Relaxed crystal structures

BeO (P42/mnm), relaxed in PBE:
{"group": "P4_2/mnm", "cell": {"a": 4.644, "c": 2.702}, "sites": [["Be", "4g", 0.3266, 0.6734, 0], ["O", "4f", 0.3115, 0.3115, 0]]}

BeO (Fm-3m), relaxed in PBE:
{"group": "Fm-3m", "cell": {"a": 3.647}, "sites": [["Be", "4a", 0, 0, 0], ["O", "4b", 0.5, 0.5, 0.5]]}

BeBON (P3m1), relaxed in PBE:
{"group": "P3m1", "cell": {"a": 2.612, "c": 4.374}, "sites": [["Be", "1b", "1/3", "2/3", 0], ["N", "1b", "1/3", "2/3", 0.3934], ["B", "1c", "2/3", "1/3", 0.497], ["O", "1c", "2/3", "1/3", 0.8598]]}

Be3B2O3N2 (Pmn21), relaxed in PBE:
{"group": "Pmn2_1", "cell": {"a": 2.631, "b": 13.317, "c": 3.736}, "sites": [["B", "2a", 0, 0.0482, -0.015], ["N", "2a", 0, 0.9507, 0.7344], ["B", "2a", 0, 0.8589, 0], ["N", "2a", 0, 0.1415, 0.7314], ["Be", "2a", 0, 0.2417, 0.0059], ["O", "2a", 0, 0.7587, 0.7742], ["Be", "2a", 0, 0.6542, 0.0225], ["O", "2a", 0, 0.3471, 0.7754], ["Be", "2a", 0, 0.4489, 0.022], ["O", "2a", 0, 0.5518, 0.7755]]}

Be3CO2N2 (P-4m2), relaxed in PBE:
{"group": "P-4m2", "cell": {"a": 2.588, "c": 7.8}, "sites": [["C", "1a", 0, 0, 0], ["N", "2g", 0, 0.5, 0.1095], ["Be", "2f", 0.5, 0.5, 0.247], ["O", "2g", 0, 0.5, 0.6268], ["Be", "1d", 0, 0, 0.5]]}

BeC2O (P-6m2), relaxed in PBE:
{"group": "P-6m2", "cell": {"a": 2.552, "c": 8.788}, "sites": [["Be", "1a", 0, 0, 0], ["C", "1b", 0, 0, 0.5], ["C", "1d", "1/3", "2/3", 0.5], ["O", "1c", "1/3", "2/3", 0]]}

BeC4O (P3m1), relaxed in PBE:
{"group": "P3m1", "cell": {"a": 2.56, "c": 6.563}, "sites": [["Be", "1a", 0, 0, 0], ["C", "1a", 0, 0, 0.27], ["C", "1b", "1/3", "2/3", 0.3445], ["C", "1b", "1/3", "2/3", 0.587], ["C", "1c", "2/3", "1/3", 0.6591], ["O", "1c", "2/3", "1/3", 0.8909]]}

Be2CO4 (I-42d), relaxed in PBE:
{"group": "I-42d", "cell": {"a": 5.979, "c": 5.531}, "sites": [["Be", "8d", 0.1541, 0.25, 0.125], ["C", "4b", 0, 0, 0.5], ["O", "16e", 0.308, 0.4794, 0.1473]]}
